Relaxed crystal structures

Sb3AsS6 (Pmc21), relaxed in vdW-DF-cx:
{"group": "Pmc2_1", "cell": {"a": 3.773, "b": 10.761, "c": 11.319}, "sites": [["Sb", "2a", 0, 0.0846, 0], ["Sb", "2a", 0, 0.2847, 0.3217], ["Sb", "2b", 0.5, 0.2224, 0.6267], ["As", "2b", 0.5, 0.4309, 0.9307], ["S", "2a", 0, 0.0587, 0.6845], ["S", "2a", 0, 0.3131, 0.8513], ["S", "2a", 0, 0.3896, 0.5187], ["S", "2b", 0.5, 0.1267, 0.4249], ["S", "2b", 0.5, 0.2022, 0.1012], ["S", "2b", 0.5, 0.4514, 0.2603]]}

Sb3AsS6 (Pmc21), relaxed in r2SCAN:
{"group": "Pmc2_1", "cell": {"a": 3.766, "b": 11.256, "c": 11.963}, "sites": [["Sb", "2a", 0, 0.0817, 0], ["Sb", "2a", 0, 0.2873, 0.3189], ["Sb", "2b", 0.5, 0.2252, 0.5998], ["As", "2b", 0.5, 0.4273, 0.9049], ["S", "2a", 0, 0.067, 0.6577], ["S", "2a", 0, 0.3143, 0.8381], ["S", "2a", 0, 0.3818, 0.5036], ["S", "2b", 0.5, 0.1357, 0.4115], ["S", "2b", 0.5, 0.1941, 0.0899], ["S", "2b", 0.5, 0.4485, 0.2559]]}
